Relaxed structures from a DFT study of Na on Ga's site at the threading mixed (a+c) dislocation in GaN (P63mc)

They can include metastable forms and reference structures, such as a clean host or a free molecule. Learned potentials proposed many of the starting structures, and made any amorphous part.

The defect in the dipole's cell (Ga335N336Na, charge -2), relaxed in r2SCAN:
672
Lattice="19.2073 -19.3712 2.4399 18.9034 19.3712 -3.2153 0 0 10.3674" pbc="T T T"
N 16.986 11.955 -1.86
N 21.721 9.214 -1.769
N 20.186 11.985 -1.75
N 23.35 11.993 -1.783
N 15.683 14.762 -1.843
Ga 13.679 10.19 -1.576
N 18.786 14.783 -1.642
N 21.951 14.765 -1.626
Ga 28.066 7.429 -1.481
Ga 26.464 10.153 -1.357
N 20.644 17.548 -1.42
N 17.462 17.599 -1.419
Ga 16.908 10.111 -1.275
Ga 15.383 12.982 -1.321
Ga 24.929 7.42 -1.19
Ga 23.31 10.157 -1.17
Ga 24.948 12.912 -1.174
Ga 26.641 4.71 -1.113
Ga 18.558 7.349 -1.14
Ga 21.768 7.389 -1.081
Ga 20.123 10.137 -1.145
Ga 18.58 12.914 -1.131
Ga 21.784 12.911 -1.082
Ga 17.147 15.696 -1.01
Ga 20.342 4.615 -0.913
Ga 23.522 4.649 -0.936
Ga 20.381 15.679 -0.929
Ga 28.578 2.072 -0.808
Ga 32.157 1.286 -0.692
Ga 25.448 1.914 -0.705
Ga 19.081 18.458 -0.704
Ga 35.318 0.978 -0.609
Ga 19.136 1.829 -0.627
Ga 22.295 1.869 -0.639
Ga 27.335 -0.806 -0.377
Ga 24.202 -0.885 -0.343
N 7.082 4.64 -0.281
N 32.563 4.777 -0.339
Ga 12.848 0.541 -0.124
Ga 34.168 3.796 -0.11
N 10.356 4.575 -0.115
N 8.864 7.394 -0.073
Ga 9.882 0.842 0.034
Ga 6.733 0.913 0.044
Ga 29.329 -3.576 0.119
Ga 3.567 0.92 0.058
N 10.53 10.211 0.077
N 12.123 7.322 0.21
Ga 16.785 -3.796 0.321
Ga 5.445 3.696 0.265
Ga 8.656 3.666 0.33
N 29.683 4.691 0.335
N 13.721 4.407 0.404
Ga 7.213 6.471 0.448
N 13.736 10.17 0.401
N 28.025 7.43 0.456
Ga 31.207 -6.269 0.646
Ga 11.928 3.579 0.557
Ga 10.432 6.418 0.632
N 15.335 7.28 0.586
N 26.427 10.167 0.587
N 12.203 -4.773 0.736
N 16.931 10.118 0.692
N 15.407 12.98 0.66
Ga 15.397 -6.587 0.844
Ga 31.305 3.779 0.829
N 26.631 4.677 0.828
N 18.575 7.328 0.823
N 24.913 7.41 0.756
Ga 12.089 9.215 0.847
N 20.128 10.134 0.814
N 23.294 10.162 0.78
N 18.595 12.921 0.835
N 24.911 12.939 0.775
N 10.647 -7.441 0.899
N 17.131 4.505 0.925
Ga 29.657 6.517 0.909
N 21.772 7.374 0.874
N 21.768 12.928 0.873
Na 32.836 -3.688 1.046
N 33.525 -1.453 1.022
N 20.368 4.582 1.047
N 23.535 4.624 1.015
Ga 13.678 6.294 1.012
Ga 13.739 12.046 1.042
N 17.2 15.749 0.97
N 20.363 15.713 1.029
Ga 13.847 -9.272 1.091
N 32.011 1.86 1.128
N 28.62 1.976 1.147
Ga 28.04 9.24 1.075
N 7.559 -7.394 1.249
Ga 13.844 -4.064 1.196
Ga 15.288 9.177 1.181
Ga 12.278 -6.587 1.348
N 9.232 -4.669 1.278
N 19.16 1.783 1.332
N 22.32 1.838 1.318
N 25.47 1.881 1.252
Ga 26.53 6.519 1.328
Ga 16.95 11.991 1.349
N 19.069 18.508 1.251
N 30.338 -0.547 1.403
N 35.318 1.099 1.351
N 16.006 1.639 1.351
Ga 28.256 3.823 1.42
Ga 16.958 6.404 1.401
Ga 18.519 9.202 1.406
Ga 24.893 9.241 1.352
Ga 23.351 11.989 1.45
Ga 15.517 14.846 1.41
Ga 10.7 -9.247 1.519
N 6.175 -4.61 1.505
Ga 20.199 6.453 1.55
Ga 23.386 6.48 1.524
Ga 21.726 9.226 1.46
Ga 20.167 11.981 1.473
N 11.203 -1.987 1.569
N 24.22 -0.918 1.611
N 27.338 -0.826 1.572
Ga 15.605 3.515 1.585
Ga 21.922 14.748 1.603
Ga 18.735 14.756 1.566
N 8.064 -1.851 1.69
N 14.76 -1.363 1.707
N 17.894 -1.053 1.722
N 21.067 -0.96 1.653
Ga 18.814 3.657 1.742
Ga 25.158 3.738 1.682
Ga 9.17 -6.509 1.793
N 4.906 -1.829 1.768
Ga 35.133 -0.811 1.774
N 12.83 0.569 1.805
Ga 22.007 3.702 1.767
N 34.141 3.923 1.838
Ga 20.615 17.519 1.805
Ga 17.449 17.551 1.79
Ga 10.834 -3.825 1.859
N 22.997 -3.709 1.925
N 26.169 -3.669 1.941
N 19.857 -3.745 2.015
N 29.33 -3.483 2.017
Ga 32.078 -0.871 1.967
N 3.593 0.948 2.013
N 6.758 0.94 1.998
N 9.897 0.881 1.985
Ga 23.957 0.954 2.033
Ga 27.122 1.042 1.972
Ga 30.307 1.362 1.985
N 23.074 -14.724 2.126
N 24.805 -6.463 2.146
Ga 7.774 -3.71 2.143
Ga 17.665 0.835 2.102
Ga 20.799 0.915 2.072
Ga 33.761 2.075 2.098
N 19.907 -14.716 2.2
N 24.829 -11.971 2.247
N 21.616 -6.486 2.18
N 5.471 3.719 2.223
N 21.633 -11.979 2.273
N 23.267 -9.227 2.252
N 26.486 -9.201 2.3
N 28.052 -6.396 2.275
N 16.763 -3.879 2.258
Ga 4.644 -3.691 2.263
Ga 25.864 -1.791 2.342
Ga 28.993 -1.662 2.296
Ga 14.651 0.58 2.25
N 8.687 3.697 2.293
N 16.795 -14.648 2.397
N 18.479 -11.963 2.444
N 20.094 -9.244 2.362
N 18.471 -6.534 2.376
Ga 19.547 -1.879 2.434
Ga 22.704 -1.837 2.367
Ga 12.878 -1.399 2.41
Ga 9.707 -1.003 2.391
N 7.232 6.483 2.407
Ga 19.601 -18.447 2.537
Ga 16.387 -2.032 2.535
Ga 3.351 -0.921 2.496
Ga 6.524 -0.93 2.457
N 11.96 3.595 2.513
N 16.939 -9.251 2.632
Ga 24.636 -4.585 2.638
N 10.466 6.428 2.598
Ga 21.477 -15.684 2.731
N 31.388 -6.268 2.667
Ga 21.474 -4.621 2.679
Ga 27.895 -4.478 2.722
Ga 11.562 1.702 2.715
Ga 2.034 1.849 2.74
Ga 8.384 1.818 2.727
Ga 5.209 1.85 2.715
N 31.076 3.863 2.699
Ga 18.338 -15.675 2.849
N 15.338 -11.932 2.78
Ga 23.235 -7.372 2.829
N 15.338 -6.557 2.783
N 29.542 6.567 2.849
N 12.125 9.192 2.821
Ga 20.064 -12.918 2.949
Ga 23.225 -12.908 2.853
Ga 21.698 -10.153 2.937
Ga 24.877 -10.124 2.9
Ga 20.086 -7.409 2.95
Ga 26.446 -7.322 2.867
Ga 18.381 -4.68 2.859
Ga 7.099 4.612 2.94
Ga 32.668 4.764 2.925
Ga 28.091 -10.105 3.017
N 13.787 -9.24 3.03
N 13.725 -3.777 3.013
N 13.741 6.296 2.991
N 27.973 9.248 3.018
N 13.745 12.051 3.015
Ga 18.553 -10.161 3.128
Ga 29.698 -7.241 3.097
Ga 10.36 4.534 3.097
Ga 8.85 7.377 3.142
Ga 16.939 -12.883 3.197
N 12.211 -11.902 3.23
Ga 16.968 -7.438 3.244
N 15.321 9.166 3.154
N 12.216 -6.528 3.287
Ga 15.315 -4.721 3.337
N 26.456 6.487 3.274
N 24.86 9.231 3.299
Ga 10.487 10.184 3.282
N 16.982 11.988 3.316
N 33.233 -3.446 3.4
N 28.112 3.75 3.358
N 16.986 6.379 3.368
Ga 12.084 7.303 3.419
N 18.539 9.192 3.367
N 21.721 9.214 3.414
N 20.186 11.984 3.433
N 23.349 11.993 3.4
N 15.56 14.838 3.414
Ga 15.414 -10.147 3.466
N 10.644 -9.212 3.459
Ga 31.685 -4.51 3.519
N 15.544 3.522 3.523
N 20.189 6.427 3.507
N 23.346 6.449 3.475
N 18.771 14.769 3.531
Ga 13.826 -12.841 3.62
N 25.076 3.683 3.629
Ga 13.764 4.425 3.642
Ga 29.702 4.783 3.57
Ga 13.691 10.168 3.62
N 21.946 14.763 3.558
Ga 13.84 -7.449 3.685
N 9.112 -6.467 3.735
N 35.137 -0.783 3.73
N 18.771 3.624 3.701
N 21.951 3.659 3.721
Ga 28.05 7.453 3.698
N 10.74 -3.74 3.794
N 32.104 -0.576 3.839
Ga 15.304 7.296 3.798
Ga 26.458 10.161 3.826
N 20.647 17.541 3.763
N 17.479 17.587 3.752
Ga 12.269 -10.124 3.894
N 27.074 0.977 3.931
N 30.262 1.304 3.925
Ga 16.907 10.123 3.908
Ga 15.366 12.95 3.871
Ga 12.352 -4.731 3.982
N 20.746 0.866 4.025
N 23.897 0.9 3.989
Ga 18.556 7.353 4.043
Ga 24.924 7.421 3.993
Ga 20.124 10.136 4.04
Ga 23.309 10.157 4.013
Ga 24.946 12.914 4.01
Ga 10.712 -7.426 4.143
N 7.712 -3.661 4.089
N 17.617 0.794 4.052
N 33.815 2.103 4.058
Ga 17.089 4.56 4.139
Ga 26.633 4.71 4.068
Ga 21.767 7.389 4.103
Ga 18.588 12.906 4.065
Ga 21.785 12.908 4.104
N 4.602 -3.653 4.214
N 14.615 0.553 4.183
Ga 23.52 4.648 4.247
Ga 17.206 15.709 4.203
N 22.653 -1.888 4.321
N 25.819 -1.846 4.299
N 28.962 -1.77 4.266
Ga 33.511 -1.735 4.28
N 12.825 -1.324 4.345
N 9.652 -0.952 4.35
Ga 20.342 4.616 4.27
Ga 20.381 15.676 4.258
N 19.496 -1.933 4.389
N 6.474 -0.884 4.413
Ga 28.592 2.091 4.368
N 19.617 -18.404 4.494
Ga 7.588 -7.4 4.488
Ga 9.261 -4.696 4.521
N 16.386 -2.109 4.485
N 3.315 -0.878 4.451
Ga 35.323 0.992 4.549
Ga 32.17 1.281 4.546
Ga 22.3 1.869 4.546
Ga 25.457 1.912 4.482
Ga 19.094 18.457 4.483
N 21.427 -4.662 4.63
N 24.614 -4.624 4.597
Ga 15.985 1.719 4.573
Ga 19.139 1.829 4.557
N 21.497 -15.657 4.684
Ga 6.166 -4.628 4.741
N 27.883 -4.564 4.702
Ga 30.312 -0.546 4.674
N 11.5 1.783 4.673
N 2.002 1.893 4.694
N 5.173 1.89 4.67
N 8.348 1.864 4.683
N 18.35 -15.619 4.798
N 23.234 -12.892 4.807
N 23.21 -7.389 4.784
N 26.435 -7.352 4.831
N 18.306 -4.734 4.803
Ga 11.152 -2.074 4.803
Ga 24.215 -0.888 4.84
Ga 27.357 -0.814 4.814
N 20.062 -12.894 4.898
N 21.683 -10.149 4.888
N 24.876 -10.127 4.857
N 20.041 -7.425 4.897
Ga 8.032 -1.885 4.917
Ga 14.733 -1.28 4.944
Ga 17.88 -0.99 4.943
Ga 21.053 -0.921 4.88
N 7.081 4.636 4.901
N 32.607 4.834 4.869
N 28.103 -10.124 4.982
Ga 4.877 -1.854 4.995
N 16.92 -12.841 5.138
N 18.522 -10.152 5.072
N 29.706 -7.316 5.065
Ga 12.849 0.54 5.059
Ga 34.172 3.792 5.077
N 10.355 4.572 5.068
N 8.859 7.384 5.108
N 16.903 -7.459 5.186
Ga 19.855 -3.704 5.248
Ga 22.997 -3.675 5.153
Ga 26.196 -3.637 5.159
Ga 9.883 0.841 5.217
Ga 3.568 0.92 5.24
Ga 6.734 0.912 5.227
Ga 18.067 -17.48 5.253
N 15.199 -4.807 5.274
Ga 29.467 -3.589 5.35
N 10.516 10.18 5.253
Ga 23.105 -14.752 5.355
Ga 19.955 -14.749 5.435
N 15.368 -10.135 5.406
Ga 21.622 -6.459 5.412
Ga 24.797 -6.432 5.372
N 31.267 -4.462 5.352
Ga 5.444 3.694 5.448
N 12.122 7.315 5.393
Ga 21.664 -11.989 5.505
Ga 24.839 -11.979 5.472
Ga 23.276 -9.215 5.482
Ga 26.473 -9.194 5.521
Ga 28.02 -6.388 5.494
Ga 16.79 -3.793 5.504
Ga 8.656 3.664 5.514
N 29.56 4.809 5.503
Ga 16.859 -14.692 5.642
N 13.778 -12.784 5.562
Ga 20.124 -9.234 5.599
N 13.768 -7.471 5.625
Ga 18.498 -6.502 5.616
N 13.722 4.404 5.588
Ga 7.21 6.465 5.631
N 27.992 7.471 5.641
N 13.729 10.166 5.592
Ga 18.534 -11.979 5.683
Ga 11.928 3.577 5.74
N 12.207 -10.12 5.833
Ga 10.43 6.413 5.815
N 15.335 7.278 5.77
N 26.415 10.182 5.771
N 15.387 12.952 5.827
Ga 16.993 -9.255 5.873
Ga 31.272 -6.353 5.887
N 12.205 -4.769 5.92
Ga 31.215 4.102 5.923
N 24.902 7.417 5.939
N 16.928 10.116 5.871
Ga 15.414 -11.947 6.013
Ga 15.4 -6.582 6.027
N 26.606 4.688 6.011
N 18.573 7.328 6.006
Ga 12.085 9.206 6.033
N 20.125 10.136 5.998
N 23.288 10.166 5.964
N 18.584 12.923 6.025
N 24.905 12.945 5.959
N 10.646 -7.433 6.082
N 17.13 4.505 6.11
Ga 29.619 6.606 6.115
N 21.768 7.376 6.057
N 21.763 12.93 6.057
N 17.178 15.755 6.143
N 33.52 -1.635 6.237
N 20.366 4.582 6.23
N 23.528 4.624 6.199
Ga 13.677 6.292 6.196
Ga 13.7 12.061 6.241
N 20.35 15.711 6.211
Ga 13.849 -9.264 6.273
N 28.633 2.01 6.319
Ga 28.026 9.27 6.266
N 7.557 -7.388 6.431
Ga 13.846 -4.059 6.379
N 25.483 1.878 6.438
Ga 15.283 9.178 6.366
N 19.06 18.504 6.437
Ga 12.273 -11.921 6.47
Ga 12.278 -6.583 6.531
N 9.231 -4.666 6.461
Ga 33.265 -3.513 6.533
N 35.358 1.048 6.511
N 32.219 1.338 6.489
N 16.006 1.639 6.535
N 19.162 1.783 6.516
N 22.324 1.837 6.502
Ga 26.515 6.529 6.513
Ga 24.887 9.247 6.537
Ga 16.937 11.985 6.545
N 30.302 -0.566 6.591
Ga 28.221 3.844 6.616
Ga 16.957 6.404 6.586
Ga 18.516 9.202 6.59
Ga 21.723 9.228 6.645
Ga 23.346 11.992 6.634
Ga 15.497 14.794 6.64
Ga 10.695 -9.238 6.7
N 6.172 -4.609 6.689
Ga 20.197 6.453 6.733
Ga 23.381 6.481 6.709
Ga 20.161 11.984 6.661
N 11.204 -1.986 6.753
N 21.071 -0.96 6.836
N 24.228 -0.921 6.795
N 27.359 -0.851 6.762
Ga 15.603 3.515 6.767
Ga 18.715 14.76 6.771
Ga 21.915 14.75 6.788
N 8.064 -1.85 6.874
N 14.761 -1.363 6.89
N 17.896 -1.052 6.905
Ga 18.813 3.657 6.926
Ga 25.148 3.736 6.867
Ga 9.168 -6.505 6.976
Ga 10.834 -3.823 7.043
N 4.907 -1.831 6.951
Ga 35.169 -0.835 6.954
N 12.831 0.569 6.989
Ga 22.003 3.701 6.951
N 34.154 3.869 7.014
Ga 17.438 17.546 6.992
Ga 20.609 17.518 6.991
N 23.011 -3.708 7.107
N 26.203 -3.674 7.116
Ga 32.122 -0.592 7.068
Ga 27.146 1.033 7.148
N 18.048 -17.439 7.208
N 19.863 -3.744 7.198
N 3.598 0.945 7.196
N 6.76 0.94 7.182
N 9.898 0.881 7.169
Ga 23.964 0.952 7.216
Ga 30.324 1.418 7.164
N 23.073 -14.725 7.31
N 24.807 -6.464 7.329
Ga 7.773 -3.709 7.327
N 29.453 -3.573 7.297
Ga 17.666 0.835 7.286
Ga 20.802 0.915 7.255
Ga 33.841 2.016 7.306
N 19.908 -14.713 7.384
N 24.828 -11.973 7.43
N 23.267 -9.227 7.436
N 21.618 -6.485 7.364
N 16.767 -3.877 7.441
Ga 4.642 -3.691 7.447
Ga 14.652 0.581 7.434
N 5.471 3.717 7.406
N 21.634 -11.978 7.456
N 20.096 -9.242 7.546
N 26.482 -9.209 7.482
N 28.048 -6.423 7.456
Ga 25.87 -1.793 7.527
Ga 29.03 -1.684 7.492
N 8.687 3.696 7.476
N 16.793 -14.645 7.585
N 18.482 -11.96 7.628
N 18.474 -6.53 7.559
Ga 19.549 -1.878 7.618
Ga 22.708 -1.837 7.55
Ga 12.878 -1.399 7.593
Ga 9.708 -1.003 7.574
Ga 6.525 -0.93 7.641
N 7.228 6.479 7.591
Ga 19.602 -18.444 7.715
Ga 16.389 -2.031 7.718
Ga 3.353 -0.922 7.68
N 11.96 3.595 7.697
N 31.096 3.754 7.732
N 16.946 -9.243 7.815
N 31.338 -6.371 7.826
Ga 24.647 -4.585 7.819
N 10.465 6.426 7.782
Ga 21.477 -15.684 7.914
Ga 21.48 -4.62 7.862
Ga 27.879 -4.513 7.915
Ga 11.562 1.702 7.899
Ga 2.042 1.847 7.924
Ga 5.211 1.849 7.899
Ga 8.385 1.818 7.91
Ga 18.341 -15.67 8.033
Ga 23.224 -12.909 8.036
N 15.351 -11.912 7.957
Ga 23.234 -7.371 8.014
N 15.342 -6.553 7.966
Ga 18.384 -4.678 8.042
N 12.117 9.191 8.006
Ga 20.066 -12.917 8.134
Ga 21.698 -10.153 8.121
Ga 24.873 -10.128 8.084
Ga 20.088 -7.407 8.134
Ga 26.438 -7.333 8.055
Ga 7.098 4.61 8.124
Ga 32.688 4.688 8.099
N 29.564 6.517 8.052
Ga 28.082 -10.122 8.202
N 13.792 -9.232 8.214
N 13.727 -3.774 8.196
N 13.739 6.296 8.174
N 27.98 9.232 8.206
N 13.703 12.083 8.213
Ga 18.556 -10.159 8.312
Ga 29.673 -7.294 8.295
Ga 10.361 4.533 8.281
Ga 8.846 7.372 8.327
N 15.311 9.17 8.338
Ga 16.942 -12.88 8.379
N 12.21 -11.886 8.415
Ga 16.971 -7.432 8.428
Ga 31.258 -4.465 8.413
N 12.217 -6.523 8.471
Ga 15.317 -4.717 8.52
N 33.11 -3.562 8.46
N 28.124 3.751 8.55
N 26.46 6.486 8.457
N 24.861 9.23 8.483
Ga 10.475 10.177 8.471
N 10.64 -9.203 8.642
N 16.984 6.38 8.552
Ga 12.083 7.304 8.603
N 18.542 9.182 8.551
Ga 15.423 -10.131 8.651
N 15.542 3.522 8.706
N 20.191 6.424 8.691
N 23.348 6.449 8.66
Ga 13.85 -12.775 8.821
N 25.079 3.686 8.814
Ga 13.763 4.425 8.825
Ga 29.761 4.707 8.768
Ga 13.842 -7.442 8.869
N 9.11 -6.462 8.92
N 35.124 -0.803 8.897
N 18.77 3.625 8.885
N 21.952 3.659 8.905
N 10.739 -3.738 8.978
N 32.086 -0.573 8.995
Ga 15.299 7.299 8.979
Ga 12.27 -10.105 9.076
N 27.056 0.978 9.105
N 30.232 1.298 9.082
Ga 12.353 -4.727 9.166
N 17.614 0.794 9.235
N 20.742 0.866 9.208
N 23.889 0.901 9.171
N 33.84 2.09 9.247
Ga 10.712 -7.417 9.327
N 7.71 -3.659 9.273
Ga 17.087 4.561 9.322
N 4.596 -3.651 9.398
N 28.934 -1.755 9.443
N 14.614 0.553 9.367
N 22.642 -1.888 9.504
N 25.798 -1.846 9.481
Ga 33.48 -1.705 9.49
N 12.823 -1.323 9.529
N 9.651 -0.951 9.534
N 19.49 -1.934 9.572
N 3.311 -0.878 9.634
N 6.472 -0.883 9.597
N 19.633 -18.412 9.674
Ga 7.582 -7.39 9.674
Ga 9.259 -4.692 9.705
N 16.382 -2.11 9.669
N 21.411 -4.665 9.812
N 24.575 -4.628 9.774
Ga 30.317 -0.549 9.827
Ga 15.983 1.72 9.756
N 21.499 -15.659 9.868
Ga 6.161 -4.624 9.925
N 27.762 -4.58 9.858
N 11.5 1.785 9.857
N 2.001 1.892 9.879
N 5.172 1.891 9.854
N 8.348 1.866 9.867
N 18.352 -15.635 9.982
N 23.231 -12.894 9.991
N 24.87 -10.131 10.041
N 23.2 -7.394 9.968
N 26.416 -7.363 10.017
N 18.298 -4.738 9.986
Ga 11.151 -2.072 9.987
N 20.058 -12.899 10.083
N 21.678 -10.153 10.072
N 20.035 -7.429 10.081
Ga 8.031 -1.883 10.101
Ga 14.73 -1.281 10.127
Ga 17.876 -0.99 10.127
Ga 21.046 -0.921 10.064
N 28.093 -10.137 10.167
N 30.935 -4.542 10.238
Ga 4.873 -1.853 10.18
N 16.915 -12.856 10.32
N 18.517 -10.159 10.256
N 29.662 -7.35 10.262
Ga 22.976 -3.676 10.337
Ga 18.087 -17.5 10.438
N 16.898 -7.466 10.371
Ga 19.845 -3.706 10.432
Ga 26.142 -3.639 10.35
Ga 23.105 -14.754 10.539
N 15.196 -4.811 10.458
Ga 19.956 -14.755 10.619
N 15.363 -10.153 10.592
Ga 21.615 -6.461 10.596
Ga 24.785 -6.434 10.554
Ga 21.661 -11.992 10.689
Ga 24.837 -11.981 10.656
Ga 23.272 -9.218 10.665
Ga 26.468 -9.199 10.705
Ga 27.998 -6.381 10.672
Ga 16.861 -14.708 10.822
N 13.775 -12.831 10.755
Ga 20.119 -9.238 10.783
N 13.766 -7.479 10.809
Ga 18.492 -6.507 10.8
Ga 18.528 -11.986 10.867
N 12.207 -10.138 11.015
Ga 16.987 -9.264 11.059
Ga 15.409 -11.969 11.209
Ga 12.284 -11.939 11.664
N 18.044 -17.451 12.393
